Relaxed structures from a DFT study of C on N's site next to O on N's site in Si3N4 (P63/m)

They can include metastable forms and reference structures, such as a clean host or a free molecule. Learned potentials proposed many of the starting structures, and made any amorphous part.

A periodic cell (CN94OSi72), relaxed in DD-r2SCAN (24.8% exact exchange):
168
Lattice="0 -13.1054 0 11.3496 -6.5527 0 -3.7832 6.5527 11.5686" pbc="T T T"
N 8.579 -15.281 0.718
Si 5.372 -14.618 0.724
Si 9.966 -14.258 0.715
N 5.195 -12.902 0.727
N 1.362 -11.157 0.722
N 8.928 -11.155 0.722
Si -0.207 -10.446 0.717
Si 7.356 -10.445 0.725
N 4.788 -8.717 0.726
N 7.563 -8.737 0.726
Si 1.58 -8.058 0.723
Si 9.146 -8.065 0.723
Si 6.187 -7.703 0.725
N 1.412 -6.348 0.692
N 8.964 -6.346 0.72
N 5.147 -4.589 0.721
Si 3.568 -3.883 0.721
N 1.01 -2.152 0.72
N 3.788 -2.175 0.715
Si 2.41 -1.147 0.722
N -0.007 -8.738 0.758
N -0.014 -4.348 2.129
N 10.329 -17.492 2.167
Si 7.781 -15.769 2.168
N 6.207 -15.065 2.173
N 2.379 -13.311 2.172
N 9.933 -13.322 2.163
Si 5.168 -11.967 2.174
Si 2.205 -11.598 2.162
Si 9.773 -11.587 2.166
N 3.79 -10.94 2.174
N 6.553 -10.939 2.173
Si 3.991 -9.236 2.165
N 2.386 -8.602 2.154
N 9.976 -8.502 2.17
N 6.16 -6.757 2.171
Si 1.364 -5.409 2.163
Si 8.922 -5.409 2.165
Si 5.969 -5.04 2.171
N 2.756 -4.358 2.153
N 7.559 -4.368 2.171
Si 0.205 -2.656 2.165
N 8.622 -15.288 3.615
Si 5.364 -14.627 3.616
Si 9.976 -14.219 3.615
N 5.196 -12.91 3.617
N 8.936 -11.151 3.615
N 1.364 -11.141 3.615
Si -0.224 -10.528 3.614
Si 7.36 -10.445 3.617
O -0.022 -8.805 3.614
N 4.78 -8.719 3.615
N 7.56 -8.736 3.617
Si 9.145 -8.063 3.615
Si 1.666 -8.048 3.615
Si 6.181 -7.704 3.616
C 1.319 -6.382 3.615
N 8.964 -6.344 3.613
N 5.139 -4.593 3.615
Si 3.549 -3.899 3.615
N 1.004 -2.159 3.616
N 3.782 -2.186 3.615
Si 2.407 -1.156 3.616
Si 5.168 -11.968 5.061
Si 2.205 -11.599 5.068
N 3.79 -10.941 5.058
N 6.553 -10.939 5.061
Si 3.992 -9.237 5.065
N 2.387 -8.601 5.075
N -1.416 -6.769 5.066
N 6.16 -6.757 5.061
Si 1.364 -5.409 5.068
Si 8.923 -5.408 5.061
Si -1.576 -5.034 5.065
Si 5.969 -5.04 5.06
N 2.756 -4.357 5.077
N 7.559 -4.368 5.056
N -0.014 -4.348 5.103
Si 0.204 -2.656 5.067
Si 7.782 -2.663 5.062
N 6.208 -1.96 5.059
N -1.375 -1.95 5.06
N 2.379 -0.206 5.06
N -1.02 2.166 5.06
N 8.58 -15.28 6.511
N 5.195 -12.902 6.509
N 1.363 -11.156 6.508
N 8.927 -11.155 6.509
Si -0.206 -10.445 6.51
Si 7.356 -10.446 6.509
N -0.006 -8.737 6.469
N 4.789 -8.719 6.505
N 7.562 -8.737 6.509
Si 1.581 -8.057 6.507
Si 9.146 -8.065 6.506
Si -1.382 -7.705 6.514
Si 6.186 -7.703 6.506
N 1.412 -6.347 6.538
N 8.965 -6.346 6.504
N 5.147 -4.589 6.509
Si 3.568 -3.883 6.51
N 1.009 -2.152 6.513
N 3.788 -2.175 6.514
Si 5.372 -1.513 6.509
Si 2.409 -1.148 6.51
N 3.781 -10.923 7.949
N 7.563 -4.371 7.95
Si -2.411 1.151 7.949
N -1.016 2.17 7.948
Si 5.157 -11.956 7.953
N 6.549 -10.936 7.955
Si 3.985 -9.215 7.952
N 2.407 -8.521 7.955
N -1.404 -6.759 7.953
N 6.159 -6.759 7.952
Si 1.38 -5.401 7.966
Si -1.582 -5.04 7.954
Si 5.978 -5.041 7.953
N 0 -4.368 7.968
N 2.768 -4.375 7.962
Si 0.207 -2.661 7.954
Si 7.773 -2.665 7.958
N -1.374 -1.964 7.951
N 6.199 -1.961 7.956
N 2.385 -0.204 7.957
Si 2.198 1.508 7.957
Si 7.356 -10.444 9.398
N 0 -8.734 9.386
N 4.793 -8.72 9.397
N 7.563 -8.736 9.407
Si 1.583 -8.061 9.4
Si -1.376 -7.702 9.4
Si 6.187 -7.703 9.396
N 1.406 -6.346 9.412
N -2.419 -4.595 9.399
N 5.15 -4.593 9.401
Si 3.573 -3.888 9.404
N 1.008 -2.161 9.403
N 3.783 -2.181 9.405
Si -2.202 -1.511 9.397
Si 5.366 -1.512 9.401
Si 2.406 -1.15 9.403
N -2.378 0.206 9.388
N 5.186 0.206 9.399
N 1.366 1.959 9.399
Si -0.209 2.665 9.396
N -2.771 4.388 9.4
Si 5.154 -11.956 10.842
N 3.779 -10.924 10.843
N 6.55 -10.937 10.846
Si 3.988 -9.218 10.841
N 2.415 -8.516 10.845
N -1.398 -6.757 10.843
N 6.161 -6.76 10.843
Si -1.584 -5.043 10.842
Si 5.984 -5.04 10.845
N 2.766 -4.381 10.849
N 7.567 -4.369 10.833
Si 0.202 -2.661 10.846
Si 7.775 -2.661 10.847
N -1.379 -1.97 10.843
N 6.196 -1.961 10.847
N 2.377 -0.206 10.849
Si -2.404 1.151 10.834
Si 2.194 1.51 10.847
N -1.015 2.177 10.837
Si 1.376 -5.402 10.853
N -0.002 -4.369 10.854

A periodic cell (CN94OSi72, charge +2), relaxed in r2SCAN:
168
Lattice="0 -13.173 0 11.4081 -6.5865 0 -3.8027 6.5865 11.6245" pbc="T T T"
C 7.604 -8.782 0.101
Si 7.411 -10.59 0.639
Si 9.266 -8.046 0.639
Si 6.135 -7.712 0.639
N 8.62 -15.34 0.729
Si 5.392 -14.704 0.734
Si 10.028 -14.331 0.725
N 5.189 -12.981 0.74
N 1.367 -11.21 0.729
N 8.998 -11.248 0.717
Si -0.211 -10.495 0.725
N -0.001 -8.782 0.724
N 4.772 -8.756 0.718
Si 1.587 -8.107 0.725
N 1.417 -6.384 0.729
N 9.043 -6.343 0.717
N 5.175 -4.592 0.74
Si 3.582 -3.905 0.734
N 1.04 -2.188 0.74
N 3.801 -2.196 0.733
Si 2.431 -1.151 0.734
N 6.593 -10.935 2.139
N 9.974 -8.582 2.139
N 6.246 -6.831 2.139
N 10.394 -17.577 2.185
Si 7.815 -15.841 2.182
N 6.226 -15.15 2.188
N 2.399 -13.378 2.188
N 10.002 -13.387 2.186
Si 5.173 -12.01 2.165
Si 2.204 -11.658 2.182
Si 9.829 -11.674 2.171
N 3.799 -10.974 2.178
Si 3.988 -9.264 2.171
N 2.417 -8.556 2.186
Si 1.386 -5.436 2.182
Si 8.996 -5.41 2.171
Si 6.025 -5.063 2.165
N -0.003 -4.395 2.178
N 2.779 -4.406 2.187
N 7.609 -4.391 2.178
Si 0.206 -2.688 2.165
N 8.616 -15.347 3.638
Si 5.394 -14.688 3.636
Si 10.025 -14.336 3.637
N 5.244 -12.953 3.621
N 1.376 -11.21 3.638
N 8.985 -11.181 3.623
Si 7.397 -10.572 3.608
Si -0.204 -10.496 3.637
N -0.001 -8.782 3.639
N 4.837 -8.778 3.623
O 7.604 -8.782 3.553
Si 1.584 -8.102 3.637
Si 9.258 -8.067 3.609
Si 6.158 -7.708 3.609
N 1.413 -6.376 3.638
N 8.991 -6.387 3.623
N 5.173 -4.654 3.621
Si 3.595 -3.916 3.636
N 0.987 -2.154 3.621
Si 2.415 -1.157 3.636
N 3.801 -2.196 3.658
Si 5.181 -12.013 5.076
Si 2.211 -11.663 5.088
N 3.804 -10.979 5.081
N 6.586 -10.966 5.06
Si 4.005 -9.265 5.09
N 2.431 -8.552 5.083
N -1.417 -6.791 5.083
N 6.222 -6.809 5.06
Si 1.387 -5.427 5.088
Si 8.986 -5.424 5.09
Si -1.586 -5.072 5.09
Si 6.017 -5.069 5.076
N -0.002 -4.389 5.081
N 2.783 -4.391 5.098
N 7.602 -4.393 5.081
Si 0.206 -2.678 5.076
Si 7.806 -2.671 5.088
N -1.404 -1.986 5.06
N 6.212 -1.98 5.098
N 2.409 -0.216 5.098
N -1.018 2.169 5.083
N 8.605 -15.34 6.542
N 5.227 -12.96 6.531
N 1.375 -11.223 6.542
N 8.979 -11.201 6.532
Si -0.207 -10.503 6.538
Si 7.402 -10.498 6.532
N -0.001 -8.782 6.534
N 4.822 -8.764 6.532
N 7.604 -8.782 6.478
Si 1.591 -8.101 6.538
Si 9.191 -8.1 6.532
Si -1.388 -7.744 6.538
Si 6.22 -7.749 6.532
N 1.425 -6.37 6.542
N 9.011 -6.382 6.532
N 5.174 -4.635 6.531
N 1.003 -2.165 6.531
Si 3.599 -3.917 6.553
N 3.801 -2.196 6.65
Si 5.393 -1.511 6.553
Si 2.412 -1.16 6.553
Si 5.185 -12.007 7.981
N 3.806 -10.976 7.987
N 6.587 -10.992 7.978
Si 4.011 -9.257 7.99
N 2.43 -8.558 7.985
N -1.411 -6.79 7.985
N 6.2 -6.797 7.978
Si 1.37 -5.431 7.997
Si -1.597 -5.071 7.99
Si 6.021 -5.076 7.981
N -0.005 -4.389 7.987
N 2.786 -4.379 8.023
N 7.603 -4.396 7.987
Si 0.198 -2.678 7.981
Si 7.819 -2.684 7.997
N -1.382 -1.972 7.978
N 6.2 -1.984 8.023
N 2.418 -0.224 8.023
Si -2.418 1.153 7.99
Si 2.216 1.528 7.997
N -1.022 2.173 7.985
Si 7.396 -10.494 9.434
N -0.001 -8.782 9.444
N 4.819 -8.754 9.44
N 7.604 -8.782 9.414
Si 1.587 -8.122 9.436
Si -1.368 -7.737 9.436
Si 6.226 -7.746 9.435
N 1.367 -6.404 9.425
N -2.435 -4.622 9.44
N 5.195 -4.609 9.444
N 1.015 -2.196 9.444
Si -2.218 -1.52 9.434
N -2.387 0.202 9.439
N 5.194 0.218 9.444
N 1.374 2.017 9.425
Si -0.223 2.684 9.436
N -2.745 4.387 9.426
Si 3.59 -4.007 9.497
Si 5.476 -1.474 9.497
Si 2.339 -1.107 9.497
N 3.801 -2.196 10.012
Si 5.178 -11.977 10.892
N 3.794 -10.955 10.895
N 6.585 -10.98 10.888
Si 4.012 -9.237 10.897
N 2.423 -8.55 10.898
N -1.414 -6.799 10.898
N 6.211 -6.801 10.888
Si 1.325 -5.491 10.889
Si -1.614 -5.079 10.897
Si 6.051 -5.084 10.892
N 2.773 -4.568 10.88
N -0.018 -4.409 10.895
N 7.628 -4.397 10.895
Si 0.175 -2.7 10.892
N -1.392 -1.98 10.888
N 6.37 -1.901 10.88
N 2.262 -0.119 10.88
Si -2.402 1.142 10.896
Si 2.186 1.596 10.889
N -1.012 2.175 10.898
Si -3.515 3.894 10.889

A periodic cell (CN94OSi72, charge +1, net moment 1 μB), relaxed in r2SCAN:
168
Lattice="0 -13.173 0 11.4081 -6.5865 0 -3.8027 6.5865 11.6245" pbc="T T T"
N 8.625 -15.348 0.729
Si 5.396 -14.692 0.728
Si 10.028 -14.335 0.716
N 5.215 -12.97 0.734
N 1.374 -11.208 0.726
N 8.972 -11.221 0.729
Si -0.205 -10.503 0.717
Si 7.392 -10.5 0.729
N 4.813 -8.757 0.729
N 7.603 -8.784 0.73
Si 1.592 -8.098 0.714
Si 9.192 -8.106 0.723
Si 6.222 -7.741 0.726
N 1.413 -6.378 0.687
N 9.013 -6.38 0.723
N 5.177 -4.616 0.724
Si 3.596 -3.908 0.716
N 1.016 -2.17 0.725
N 3.803 -2.192 0.725
Si 2.42 -1.154 0.725
N 0.002 -8.785 0.768
Si 1.369 -5.403 2.12
N 10.381 -17.581 2.176
Si 7.808 -15.854 2.171
N 6.233 -15.144 2.184
N 2.385 -13.379 2.183
N 10.032 -13.389 2.187
Si 5.191 -12.028 2.186
Si 2.219 -11.659 2.169
Si 9.815 -11.644 2.177
N 3.807 -10.99 2.186
N 6.584 -10.996 2.184
Si 4.024 -9.28 2.176
N 2.409 -8.61 2.173
N 10.025 -8.55 2.18
N 6.195 -6.792 2.181
Si 8.966 -5.439 2.172
Si 6.002 -5.069 2.179
N -0.016 -4.373 2.153
N 2.784 -4.405 2.169
N 7.598 -4.391 2.181
Si 0.202 -2.658 2.175
N 8.641 -15.366 3.633
Si 5.39 -14.698 3.635
Si 9.969 -14.299 3.633
N 5.216 -12.975 3.636
N 1.377 -11.178 3.632
N 8.975 -11.219 3.633
Si -0.231 -10.606 3.63
Si 7.39 -10.498 3.635
O -0.03 -8.836 3.631
N 4.811 -8.761 3.633
N 7.601 -8.783 3.634
Si 1.625 -8.173 3.632
Si 9.19 -8.105 3.631
Si 6.219 -7.742 3.633
C 1.343 -6.407 3.633
N 9.013 -6.377 3.629
N 5.167 -4.619 3.633
Si 3.582 -3.913 3.633
N 1.013 -2.176 3.632
N 3.798 -2.198 3.632
Si 2.418 -1.159 3.633
Si 5.191 -12.028 5.088
Si 2.219 -11.659 5.095
N 3.807 -10.99 5.082
N 6.583 -10.996 5.087
Si 4.024 -9.28 5.09
N 2.41 -8.609 5.092
N -1.376 -6.803 5.078
N 6.195 -6.792 5.085
Si 1.369 -5.402 5.145
Si 8.967 -5.439 5.084
Si -1.594 -5.058 5.09
Si 6.002 -5.069 5.086
N -0.017 -4.373 5.114
N 2.784 -4.405 5.096
N 7.598 -4.391 5.081
Si 0.202 -2.658 5.089
Si 7.808 -2.681 5.095
N -1.383 -1.964 5.082
N 6.233 -1.97 5.085
N 2.385 -0.206 5.082
N -1.027 2.179 5.084
N 8.625 -15.348 6.537
N 5.215 -12.969 6.541
N 1.375 -11.207 6.538
N 8.971 -11.221 6.538
Si -0.204 -10.502 6.543
Si 7.391 -10.501 6.541
N 0.003 -8.784 6.495
N 4.814 -8.758 6.537
N 7.602 -8.784 6.541
Si 9.192 -8.107 6.538
Si -1.38 -7.749 6.548
Si 6.222 -7.741 6.539
N 9.014 -6.38 6.532
N 5.177 -4.616 6.542
Si 3.596 -3.908 6.55
N 1.015 -2.17 6.54
N 3.803 -2.192 6.538
Si 5.395 -1.519 6.542
Si 2.42 -1.154 6.541
Si 1.593 -8.097 6.55
N 1.412 -6.378 6.579
Si 5.184 -12.018 7.993
N 3.802 -10.978 7.988
N 6.583 -10.994 7.993
Si 4.011 -9.262 7.994
N 2.424 -8.56 7.995
N -1.403 -6.795 7.99
N 6.197 -6.792 7.992
Si 1.385 -5.427 8.022
Si -1.59 -5.069 7.993
Si 6.014 -5.067 7.994
N 0 -4.391 8.001
N 2.784 -4.404 8.001
N 7.606 -4.389 7.986
Si 0.209 -2.673 7.993
Si 7.814 -2.673 7.996
N -1.379 -1.975 7.987
N 6.231 -1.971 7.993
N 2.395 -0.206 7.993
Si -2.422 1.158 7.982
Si 2.213 1.516 7.995
N -1.019 2.182 7.984
Si 7.395 -10.499 9.443
N 0.002 -8.78 9.432
N 4.82 -8.761 9.445
Si -1.381 -7.742 9.446
Si 6.223 -7.742 9.443
N -2.43 -4.62 9.444
N 5.177 -4.619 9.448
N 1.016 -2.173 9.446
N 3.803 -2.193 9.448
Si -2.211 -1.52 9.438
Si 5.394 -1.519 9.446
Si 2.421 -1.155 9.446
N -2.39 0.205 9.426
N 5.214 0.207 9.445
N 1.376 1.97 9.443
Si -0.207 2.677 9.439
N -2.784 4.413 9.444
N 7.605 -8.782 9.455
Si 1.593 -8.104 9.451
N 1.412 -6.381 9.464
Si 3.594 -3.909 9.452
Si 5.182 -12.017 10.894
N 3.803 -10.976 10.899
N 6.585 -10.993 10.899
Si 4.011 -9.261 10.895
N 2.428 -8.559 10.902
N -1.406 -6.792 10.897
N 6.202 -6.795 10.9
Si 1.383 -5.43 10.91
Si -1.59 -5.069 10.894
Si 6.015 -5.068 10.897
N -0.001 -4.391 10.906
N 2.781 -4.406 10.903
N 7.606 -4.39 10.89
Si 0.208 -2.675 10.896
Si 7.814 -2.673 10.896
N -1.38 -1.975 10.894
N 6.228 -1.972 10.899
N 2.393 -0.206 10.899
Si -2.417 1.16 10.869
Si 2.211 1.518 10.897
N -1.018 2.183 10.888

A periodic cell (CN94OSi72), relaxed in r2SCAN:
168
Lattice="0 -13.173 0 11.4081 -6.5865 0 -3.8027 6.5865 11.6245" pbc="T T T"
N 8.623 -15.359 0.722
Si 5.399 -14.693 0.727
Si 10.018 -14.332 0.718
N 5.223 -12.969 0.73
N 1.369 -11.214 0.725
N 8.974 -11.212 0.725
Si -0.208 -10.5 0.72
Si 7.394 -10.499 0.728
N 4.814 -8.762 0.729
N 7.602 -8.782 0.73
Si 1.589 -8.099 0.726
Si 9.194 -8.106 0.727
Si 6.219 -7.743 0.729
N 1.419 -6.381 0.696
N 9.01 -6.379 0.724
N 5.173 -4.613 0.725
Si 3.586 -3.903 0.725
N 1.016 -2.163 0.723
N 3.808 -2.186 0.718
Si 2.422 -1.153 0.725
N -0.006 -8.783 0.762
N -0.014 -4.371 2.14
N 10.382 -17.584 2.177
Si 7.821 -15.85 2.178
N 6.239 -15.143 2.183
N 2.391 -13.38 2.182
N 9.983 -13.389 2.173
Si 5.195 -12.029 2.185
Si 2.216 -11.659 2.172
Si 9.823 -11.646 2.177
N 3.809 -10.997 2.185
N 6.587 -10.996 2.183
Si 4.013 -9.284 2.175
N 2.401 -8.644 2.164
N 10.028 -8.545 2.18
N 6.191 -6.792 2.181
Si 1.371 -5.437 2.174
Si 8.968 -5.437 2.175
Si 5.999 -5.066 2.181
N 2.77 -4.38 2.163
N 7.598 -4.391 2.182
Si 0.206 -2.67 2.175
N 8.664 -15.366 3.632
Si 5.392 -14.702 3.634
Si 10.024 -14.291 3.632
N 5.223 -12.977 3.635
N 1.37 -11.199 3.632
N 8.981 -11.208 3.633
Si -0.226 -10.584 3.631
Si 7.398 -10.499 3.634
O -0.023 -8.85 3.631
N 4.805 -8.764 3.633
N 7.599 -8.781 3.634
Si 1.68 -8.085 3.632
Si 9.192 -8.105 3.632
Si 6.213 -7.743 3.633
C 1.328 -6.413 3.633
N 9.01 -6.377 3.63
N 5.164 -4.617 3.633
Si 3.568 -3.919 3.633
N 1.009 -2.17 3.633
N 3.801 -2.197 3.632
Si 2.419 -1.162 3.633
Si 5.194 -12.029 5.085
Si 2.216 -11.659 5.093
N 3.809 -10.997 5.083
N 6.586 -10.996 5.086
Si 4.013 -9.284 5.09
N 2.401 -8.644 5.101
N -1.425 -6.802 5.09
N 6.191 -6.792 5.085
Si 1.371 -5.437 5.092
Si 8.968 -5.437 5.085
Si -1.585 -5.059 5.089
Si 6 -5.066 5.085
N -0.014 -4.371 5.127
N 2.77 -4.38 5.102
N 7.598 -4.39 5.081
Si 0.205 -2.669 5.092
Si 7.821 -2.677 5.087
N -1.381 -1.96 5.084
N 6.24 -1.97 5.084
N 2.391 -0.207 5.085
N -1.026 2.175 5.085
N 8.624 -15.358 6.542
N 5.222 -12.969 6.541
N 1.37 -11.214 6.54
N 8.973 -11.213 6.541
Si -0.207 -10.499 6.542
Si 7.394 -10.5 6.54
N -0.005 -8.782 6.5
N 4.814 -8.764 6.537
N 7.601 -8.782 6.541
Si 1.589 -8.098 6.538
Si 9.193 -8.107 6.538
Si -1.39 -7.745 6.545
Si 6.218 -7.743 6.538
N 9.011 -6.38 6.536
N 5.173 -4.613 6.541
Si 3.586 -3.903 6.541
N 1.014 -2.162 6.544
N 3.808 -2.186 6.545
Si 5.399 -1.521 6.541
Si 2.422 -1.154 6.542
N 1.419 -6.38 6.57
Si 5.184 -12.018 7.991
N 3.8 -10.98 7.988
N 6.583 -10.994 7.993
Si 4.006 -9.263 7.991
N 2.42 -8.564 7.993
N -1.412 -6.794 7.992
N 6.191 -6.793 7.99
Si 1.387 -5.429 8.005
Si -1.59 -5.067 7.992
Si 6.009 -5.067 7.992
N 0 -4.391 8.006
N 2.782 -4.398 8
N 7.602 -4.393 7.988
Si 0.209 -2.674 7.993
Si 7.813 -2.678 7.996
N -1.38 -1.974 7.989
N 6.231 -1.971 7.995
N 2.397 -0.205 7.996
Si -2.423 1.157 7.987
Si 2.21 1.516 7.995
N -1.021 2.181 7.987
Si 7.394 -10.498 9.444
N 0 -8.779 9.431
N 4.818 -8.765 9.442
Si 1.592 -8.102 9.446
Si -1.383 -7.742 9.445
Si 6.219 -7.743 9.442
N -2.432 -4.619 9.444
N 5.176 -4.617 9.446
Si 3.592 -3.909 9.449
N 1.013 -2.171 9.448
Si -2.213 -1.518 9.443
Si 5.394 -1.52 9.447
Si 2.419 -1.156 9.448
N -2.39 0.206 9.433
N 5.214 0.206 9.444
N 1.372 1.969 9.444
Si -0.21 2.678 9.442
N -2.785 4.411 9.445
N 7.602 -8.781 9.452
N 1.414 -6.379 9.457
N 3.802 -2.192 9.451
Si 5.181 -12.018 10.895
N 3.799 -10.981 10.895
N 6.584 -10.994 10.898
Si 4.009 -9.266 10.893
N 2.428 -8.559 10.897
N -1.406 -6.791 10.895
N 6.192 -6.795 10.896
Si 1.383 -5.43 10.905
Si -1.592 -5.069 10.895
Si 6.015 -5.067 10.897
N -0.002 -4.392 10.907
N 2.781 -4.405 10.902
N 7.606 -4.392 10.886
Si 0.204 -2.675 10.898
Si 7.815 -2.675 10.9
N -1.385 -1.979 10.895
N 6.228 -1.971 10.9
N 2.389 -0.206 10.901
Si -2.416 1.157 10.886
Si 2.205 1.518 10.899
N -1.02 2.188 10.89
